Relaxed structures from a DFT study of interstitial W at the Lomer edge dislocation in Si (Fd-3m)

They can include metastable forms and reference structures, such as a clean host or a free molecule. Learned potentials proposed many of the starting structures, and made any amorphous part.

The defect in the dipole's cell (Si560W), relaxed in r2SCAN:
561
Lattice="19.118 -19.3038 -1.9265 19.1181 19.3038 1.9234 0 0 15.3992" pbc="T T T"
Si 17.417 -15.852 -0.001
Si 21.306 -15.786 0.035
Si 15.895 -11.689 -0.003
Si 19.63 -11.742 -0.001
Si 23.477 -11.723 0.001
Si 12.13 -11.566 -0.002
Si 25.45 -10.367 -0.001
Si 10.198 -10.299 -0.001
Si 14.052 -10.3 -0.002
Si 17.782 -10.325 -0.001
Si 21.55 -10.347 -0.001
Si 8.27 -6.474 0
Si 12.111 -6.476 -0.001
Si 15.82 -6.315 -0.001
Si 19.517 -6.199 -0.002
Si 23.37 -6.176 -0.002
Si 27.294 -6.069 -0.002
Si 31.152 -6.119 -0.003
Si 10.192 -5.24 -0.001
Si 6.488 -5.022 -0.001
Si 13.895 -5.027 -0.001
Si 33.185 -4.889 -0.002
Si 17.568 -4.818 -0.002
Si 21.376 -4.809 -0.002
Si 25.252 -4.748 -0.002
Si 29.231 -4.618 -0.002
W 33.55 -2.051 -0.002
Si 11.403 -1.254 -0.001
Si 9.029 -1.248 -0.001
Si 5.484 -0.759 0
Si 14.978 -0.765 -0.002
Si 1.678 -0.683 0
Si 18.845 -0.708 -0.002
Si 22.713 -0.666 -0.002
Si 31.606 -0.675 -0.003
Si 26.651 -0.546 -0.003
Si 36.463 -0.3 -0.003
Si 19.328 -17.128 0.066
Si 35.68 -1.766 1.621
Si 18.868 -18.568 1.908
Si 17.59 -14.491 1.921
Si 19.541 -13.106 1.927
Si 23.427 -13.105 1.939
Si 15.834 -13 1.923
Si 10.194 -9.018 1.924
Si 14.047 -9.016 1.923
Si 17.777 -8.989 1.924
Si 21.541 -8.959 1.925
Si 29.285 -8.953 1.934
Si 25.434 -8.941 1.928
Si 8.263 -7.75 1.924
Si 12.125 -7.751 1.924
Si 15.889 -7.627 1.924
Si 19.618 -7.565 1.924
Si 23.456 -7.574 1.925
Si 27.353 -7.5 1.931
Si 10.198 -3.995 1.925
Si 6.59 -3.721 1.925
Si 13.808 -3.728 1.926
Si 17.382 -3.461 1.923
Si 33.186 -3.5 1.921
Si 21.198 -3.439 1.923
Si 25.123 -3.351 1.923
Si 29.188 -3.182 1.933
Si 8.512 -2.477 1.923
Si 11.889 -2.484 1.927
Si 5.003 -2.089 1.92
Si 15.399 -2.098 1.924
Si 19.188 -2.053 1.924
Si 23.033 -2.021 1.923
Si 27.005 -1.903 1.925
Si 7.965 1.901 1.928
Si 12.455 1.895 1.924
Si 3.98 2.039 1.931
Si 16.452 2.023 1.924
Si 34.566 2.041 1.881
Si 20.307 2.058 1.923
Si 24.103 2.102 1.924
Si 27.625 2.483 1.927
Si 31.031 2.472 1.949
Si 10.207 3.114 1.927
Si 14.347 3.344 1.924
Si 6.074 3.352 1.927
Si 18.291 3.441 1.924
Si 22.116 3.465 1.924
Si 25.701 3.726 1.924
Si 32.976 3.683 1.905
Si 29.329 3.982 1.922
Si 8.255 7.479 1.925
Si 12.129 7.481 1.924
Si 16.036 7.574 1.924
Si 19.877 7.57 1.924
Si 23.609 7.629 1.923
Si 27.382 7.744 1.922
Si 10.187 8.917 1.925
Si 14.052 8.933 1.924
Si 17.952 8.964 1.924
Si 21.72 8.994 1.923
Si 25.458 9.009 1.922
Si 23.672 13.002 1.923
Si 16.09 13.15 1.924
Si 19.957 13.125 1.924
Si 18.098 14.524 1.924
Si 21.921 14.501 1.924
Si 21.441 -14.448 1.955
Si 31.35 -1.991 1.97
Si 35.914 -0.656 3.746
Si 19.208 -17.243 3.844
Si 21.227 -15.857 3.849
Si 17.39 -15.848 3.844
Si 15.893 -11.688 3.848
Si 12.132 -11.573 3.844
Si 10.2 -10.303 3.846
Si 14.049 -10.301 3.848
Si 17.78 -10.323 3.85
Si 12.113 -6.477 3.849
Si 15.822 -6.315 3.85
Si 19.521 -6.197 3.848
Si 23.38 -6.171 3.849
Si 10.193 -5.241 3.849
Si 6.491 -5.024 3.849
Si 17.571 -4.817 3.848
Si 21.382 -4.808 3.849
Si 9.007 -1.246 3.849
Si 11.388 -1.247 3.849
Si 5.42 -0.76 3.849
Si 14.975 -0.765 3.849
Si 1.548 -0.695 3.843
Si 18.843 -0.709 3.849
Si 22.712 -0.666 3.849
Si 31.941 -0.575 3.83
Si 7.556 0.548 3.849
Si 12.843 0.544 3.849
Si 3.616 0.678 3.848
Si 16.782 0.67 3.849
Si 20.651 0.714 3.849
Si 24.52 0.767 3.849
Si 34.096 0.757 3.826
Si 28.115 1.238 3.846
Si 14.221 4.742 3.85
Si 18.112 4.812 3.849
Si 21.927 4.822 3.849
Si 25.607 5.027 3.849
Si 33.035 4.998 3.832
Si 29.32 5.232 3.846
Si 16.11 6.172 3.85
Si 19.974 6.202 3.849
Si 23.679 6.316 3.848
Si 27.397 6.468 3.846
Si 31.25 6.452 3.84
Si 21.717 10.331 3.848
Si 25.455 10.295 3.847
Si 14.046 10.368 3.849
Si 17.951 10.358 3.847
Si 16.025 11.738 3.843
Si 23.611 11.686 3.847
Si 19.873 11.756 3.846
Si 18.255 15.948 3.805
Si 22.123 15.864 3.843
Si 20.318 17.278 3.836
Si 19.626 -11.741 3.851
Si 23.479 -11.718 3.861
Si 25.452 -10.364 3.858
Si 21.548 -10.347 3.851
Si 8.273 -6.476 3.85
Si 27.32 -6.056 3.858
Si 31.243 -6.051 3.852
Si 13.896 -5.028 3.85
Si 33.323 -4.771 3.898
Si 25.268 -4.744 3.851
Si 29.269 -4.602 3.867
Si 26.649 -0.546 3.851
Si 30.497 1.225 3.853
Si 10.202 4.574 3.852
Si 6.184 4.747 3.854
Si 8.24 6.036 3.853
Si 12.159 6.036 3.851
Si 12.093 11.785 3.865
Si 35.583 -1.988 5.725
Si 18.094 14.554 5.736
Si 18.853 -18.582 5.773
Si 17.577 -14.496 5.773
Si 21.4 -14.492 5.773
Si 19.529 -13.113 5.773
Si 23.4 -13.133 5.773
Si 15.826 -13 5.773
Si 10.197 -9.023 5.774
Si 14.047 -9.017 5.774
Si 17.778 -8.987 5.774
Si 21.544 -8.955 5.773
Si 25.445 -8.93 5.777
Si 29.304 -8.931 5.776
Si 8.266 -7.754 5.774
Si 12.125 -7.752 5.774
Si 15.889 -7.628 5.774
Si 19.62 -7.563 5.773
Si 23.462 -7.57 5.774
Si 27.365 -7.49 5.781
Si 10.194 -3.995 5.774
Si 6.583 -3.722 5.774
Si 13.804 -3.724 5.774
Si 17.384 -3.461 5.773
Si 21.207 -3.437 5.773
Si 25.15 -3.343 5.773
Si 33.471 -3.314 5.777
Si 29.297 -3.115 5.774
Si 8.506 -2.479 5.773
Si 11.883 -2.48 5.775
Si 4.989 -2.095 5.772
Si 15.399 -2.099 5.773
Si 19.192 -2.053 5.773
Si 23.046 -2.02 5.773
Si 27.045 -1.897 5.774
Si 31.556 -1.897 5.772
Si 7.945 1.896 5.775
Si 12.451 1.895 5.774
Si 3.945 2.025 5.775
Si 16.45 2.023 5.774
Si 20.305 2.058 5.774
Si 24.099 2.102 5.774
Si 34.52 2.083 5.761
Si 27.62 2.475 5.771
Si 31.006 2.468 5.772
Si 10.198 3.11 5.775
Si 6.05 3.344 5.775
Si 14.345 3.344 5.775
Si 18.288 3.441 5.774
Si 22.113 3.465 5.774
Si 25.699 3.723 5.773
Si 32.931 3.712 5.768
Si 29.315 3.983 5.77
Si 8.254 7.477 5.781
Si 12.131 7.483 5.777
Si 16.037 7.575 5.774
Si 19.877 7.572 5.773
Si 23.61 7.629 5.774
Si 27.382 7.742 5.772
Si 10.185 8.914 5.785
Si 14.055 8.937 5.776
Si 17.952 8.967 5.773
Si 21.721 8.994 5.773
Si 25.458 9.009 5.772
Si 23.675 13 5.771
Si 16.123 13.145 5.763
Si 19.956 13.145 5.757
Si 21.926 14.502 5.765
Si 19.207 -17.244 7.702
Si 21.226 -15.858 7.696
Si 17.39 -15.848 7.702
Si 15.893 -11.688 7.699
Si 19.627 -11.742 7.695
Si 23.479 -11.719 7.685
Si 12.131 -11.573 7.704
Si 25.451 -10.366 7.691
Si 14.049 -10.301 7.699
Si 17.781 -10.324 7.697
Si 21.549 -10.347 7.695
Si 8.273 -6.476 7.698
Si 12.113 -6.476 7.698
Si 15.822 -6.314 7.698
Si 19.524 -6.196 7.698
Si 23.388 -6.168 7.697
Si 27.341 -6.037 7.698
Si 31.271 -6.028 7.697
Si 10.193 -5.241 7.699
Si 6.491 -5.024 7.698
Si 13.896 -5.026 7.698
Si 17.573 -4.817 7.698
Si 21.387 -4.807 7.698
Si 25.278 -4.741 7.697
Si 33.338 -4.729 7.698
Si 29.301 -4.575 7.698
Si 9.003 -1.246 7.698
Si 11.385 -1.246 7.699
Si 5.412 -0.764 7.699
Si 14.975 -0.765 7.698
Si 1.539 -0.705 7.699
Si 18.844 -0.709 7.698
Si 22.715 -0.666 7.698
Si 35.906 -0.662 7.696
Si 26.656 -0.544 7.697
Si 31.96 -0.546 7.697
Si 7.548 0.545 7.699
Si 12.842 0.544 7.699
Si 3.605 0.67 7.699
Si 16.782 0.669 7.698
Si 20.652 0.713 7.698
Si 24.522 0.767 7.698
Si 34.097 0.766 7.697
Si 28.118 1.242 7.697
Si 30.501 1.24 7.697
Si 10.197 4.572 7.7
Si 6.172 4.74 7.7
Si 14.22 4.742 7.7
Si 18.111 4.813 7.699
Si 21.925 4.823 7.698
Si 25.605 5.025 7.698
Si 33.019 5.012 7.697
Si 29.315 5.228 7.697
Si 8.232 6.03 7.701
Si 12.158 6.035 7.7
Si 16.11 6.173 7.7
Si 19.973 6.205 7.699
Si 23.677 6.317 7.699
Si 27.394 6.467 7.698
Si 31.237 6.462 7.697
Si 21.713 10.339 7.693
Si 25.455 10.295 7.697
Si 14.058 10.376 7.698
Si 17.955 10.362 7.696
Si 16.035 11.747 7.697
Si 23.612 11.687 7.696
Si 12.122 11.815 7.707
Si 19.87 11.771 7.687
Si 18.288 15.882 7.689
Si 22.116 15.852 7.695
Si 20.309 17.263 7.691
Si 18.867 -18.569 9.639
Si 17.589 -14.491 9.625
Si 21.44 -14.449 9.59
Si 19.54 -13.107 9.619
Si 23.426 -13.108 9.605
Si 15.834 -13.001 9.624
Si 10.194 -9.018 9.624
Si 14.048 -9.016 9.623
Si 17.779 -8.989 9.622
Si 21.545 -8.958 9.62
Si 25.44 -8.939 9.616
Si 29.303 -8.933 9.618
Si 8.263 -7.75 9.624
Si 12.125 -7.752 9.623
Si 15.891 -7.628 9.622
Si 19.621 -7.565 9.622
Si 23.461 -7.573 9.619
Si 27.361 -7.495 9.613
Si 10.194 -3.995 9.623
Si 6.583 -3.722 9.624
Si 13.804 -3.725 9.623
Si 17.384 -3.461 9.622
Si 21.207 -3.437 9.622
Si 25.15 -3.343 9.621
Si 33.471 -3.314 9.618
Si 29.297 -3.115 9.621
Si 8.506 -2.479 9.624
Si 11.883 -2.48 9.623
Si 4.989 -2.095 9.626
Si 15.399 -2.099 9.623
Si 19.192 -2.053 9.623
Si 23.046 -2.02 9.622
Si 27.045 -1.897 9.621
Si 31.556 -1.897 9.622
Si 7.944 1.895 9.623
Si 12.451 1.894 9.623
Si 3.944 2.024 9.623
Si 16.45 2.023 9.623
Si 20.305 2.058 9.623
Si 24.099 2.102 9.622
Si 34.52 2.083 9.632
Si 27.621 2.475 9.623
Si 31.006 2.468 9.623
Si 10.198 3.11 9.623
Si 6.049 3.342 9.622
Si 14.345 3.343 9.623
Si 18.289 3.441 9.623
Si 22.113 3.466 9.623
Si 25.699 3.722 9.623
Si 32.93 3.712 9.626
Si 29.315 3.983 9.625
Si 8.258 7.482 9.621
Si 12.134 7.486 9.623
Si 16.039 7.579 9.624
Si 19.877 7.574 9.623
Si 23.605 7.635 9.622
Si 27.381 7.743 9.623
Si 10.193 8.922 9.622
Si 14.058 8.941 9.623
Si 17.954 8.971 9.624
Si 21.715 9.004 9.623
Si 25.457 9.011 9.623
Si 29.318 9.001 9.625
Si 23.678 12.999 9.622
Si 19.971 13.126 9.623
Si 16.114 13.151 9.624
Si 18.11 14.52 9.623
Si 21.928 14.498 9.623
Si 35.584 -1.988 9.668
Si 19.328 -17.128 11.48
Si 17.417 -15.853 11.547
Si 21.306 -15.787 11.51
Si 15.895 -11.689 11.549
Si 19.63 -11.743 11.546
Si 23.476 -11.724 11.542
Si 12.13 -11.566 11.549
Si 25.449 -10.369 11.542
Si 10.198 -10.299 11.549
Si 14.052 -10.3 11.548
Si 17.782 -10.325 11.547
Si 21.55 -10.347 11.545
Si 8.272 -6.475 11.549
Si 12.113 -6.476 11.548
Si 15.822 -6.316 11.547
Si 19.521 -6.198 11.546
Si 23.38 -6.172 11.545
Si 27.319 -6.058 11.535
Si 31.242 -6.052 11.542
Si 10.193 -5.241 11.548
Si 6.49 -5.023 11.549
Si 13.897 -5.028 11.546
Si 17.571 -4.818 11.547
Si 21.382 -4.809 11.546
Si 33.323 -4.772 11.497
Si 25.268 -4.746 11.543
Si 29.268 -4.604 11.527
Si 9.007 -1.246 11.548
Si 11.388 -1.247 11.549
Si 14.975 -0.766 11.547
Si 18.843 -0.709 11.547
Si 22.712 -0.666 11.547
Si 26.649 -0.546 11.544
Si 7.556 0.547 11.549
Si 12.843 0.544 11.548
Si 16.782 0.669 11.547
Si 20.651 0.713 11.547
Si 24.52 0.767 11.547
Si 28.115 1.238 11.548
Si 30.498 1.225 11.542
Si 10.203 4.573 11.546
Si 6.183 4.745 11.542
Si 14.222 4.742 11.547
Si 18.112 4.813 11.548
Si 21.926 4.823 11.548
Si 25.606 5.028 11.545
Si 29.319 5.233 11.548
Si 8.239 6.033 11.543
Si 12.161 6.036 11.546
Si 16.111 6.173 11.547
Si 19.974 6.204 11.548
Si 23.678 6.318 11.545
Si 27.396 6.468 11.549
Si 25.454 10.295 11.548
Si 14.057 10.376 11.549
Si 16.035 11.747 11.55
Si 23.611 11.687 11.549
Si 12.121 11.814 11.54
Si 5.42 -0.761 11.55
Si 1.548 -0.696 11.555
Si 35.914 -0.656 11.648
Si 31.941 -0.575 11.564
Si 3.616 0.678 11.551
Si 34.096 0.756 11.567
Si 33.035 4.997 11.561
Si 31.25 6.452 11.554
Si 21.713 10.339 11.553
Si 17.955 10.362 11.551
Si 19.869 11.771 11.559
Si 18.288 15.882 11.557
Si 22.116 15.852 11.551
Si 20.309 17.263 11.554
Si 31.349 -1.992 13.424
Si 31.031 2.472 13.446
Si 19.246 -18.316 13.473
Si 17.594 -14.494 13.472
Si 21.43 -14.463 13.472
Si 19.541 -13.107 13.472
Si 23.42 -13.116 13.471
Si 15.836 -13.005 13.473
Si 10.194 -9.017 13.474
Si 14.048 -9.015 13.473
Si 17.778 -8.99 13.472
Si 21.542 -8.959 13.471
Si 29.285 -8.953 13.46
Si 25.435 -8.942 13.468
Si 12.125 -7.751 13.473
Si 8.263 -7.75 13.474
Si 15.89 -7.627 13.473
Si 19.619 -7.565 13.472
Si 23.456 -7.574 13.47
Si 27.353 -7.5 13.464
Si 10.198 -3.995 13.473
Si 6.59 -3.721 13.473
Si 13.808 -3.728 13.471
Si 17.382 -3.462 13.472
Si 33.186 -3.501 13.474
Si 21.197 -3.439 13.472
Si 25.122 -3.352 13.471
Si 29.186 -3.183 13.461
Si 8.512 -2.477 13.474
Si 11.889 -2.484 13.47
Si 5.003 -2.089 13.48
Si 15.399 -2.099 13.472
Si 19.188 -2.053 13.472
Si 23.032 -2.021 13.472
Si 27.004 -1.904 13.47
Si 7.965 1.901 13.47
Si 12.455 1.895 13.473
Si 3.979 2.038 13.467
Si 16.452 2.023 13.473
Si 34.566 2.04 13.512
Si 20.307 2.058 13.472
Si 24.103 2.103 13.472
Si 27.624 2.483 13.467
Si 10.208 3.113 13.47
Si 14.348 3.344 13.473
Si 6.074 3.351 13.47
Si 18.291 3.442 13.473
Si 22.116 3.465 13.472
Si 25.7 3.727 13.471
Si 32.976 3.683 13.489
Si 29.329 3.982 13.472
Si 8.254 7.476 13.467
Si 12.131 7.482 13.471
Si 16.037 7.575 13.473
Si 19.877 7.572 13.473
Si 23.609 7.63 13.472
Si 27.382 7.744 13.473
Si 10.184 8.912 13.463
Si 14.055 8.936 13.472
Si 17.952 8.967 13.474
Si 21.72 8.995 13.473
Si 25.458 9.01 13.473
Si 23.675 13.001 13.474
Si 16.123 13.145 13.485
Si 19.956 13.146 13.49
Si 21.926 14.502 13.481
Si 18.094 14.554 13.51
Si 35.679 -1.767 13.772
Si 12.847 0.545 15.398
Si 7.595 0.553 15.399
Si 34.344 0.594 15.396
Si 3.701 0.681 15.399
Si 16.784 0.67 15.398
Si 20.652 0.714 15.397
Si 24.522 0.768 15.397
Si 28.103 1.253 15.396
Si 30.487 1.311 15.397
Si 10.202 4.572 15.398
Si 6.185 4.746 15.398
Si 14.222 4.742 15.398
Si 18.112 4.812 15.398
Si 21.927 4.822 15.398
Si 25.607 5.027 15.397
Si 33.025 5.009 15.397
Si 29.321 5.23 15.397
Si 8.24 6.036 15.397
Si 12.159 6.036 15.397
Si 16.11 6.172 15.398
Si 19.975 6.202 15.398
Si 23.679 6.316 15.397
Si 27.398 6.466 15.397
Si 31.244 6.462 15.397
Si 21.717 10.331 15.397
Si 25.454 10.296 15.398
Si 14.046 10.367 15.398
Si 17.951 10.358 15.4
Si 16.025 11.738 15.404
Si 23.611 11.686 15.399
Si 12.092 11.784 15.382
Si 19.872 11.757 15.4
Si 18.255 15.948 15.441
Si 22.123 15.864 15.403
Si 20.318 17.278 15.41
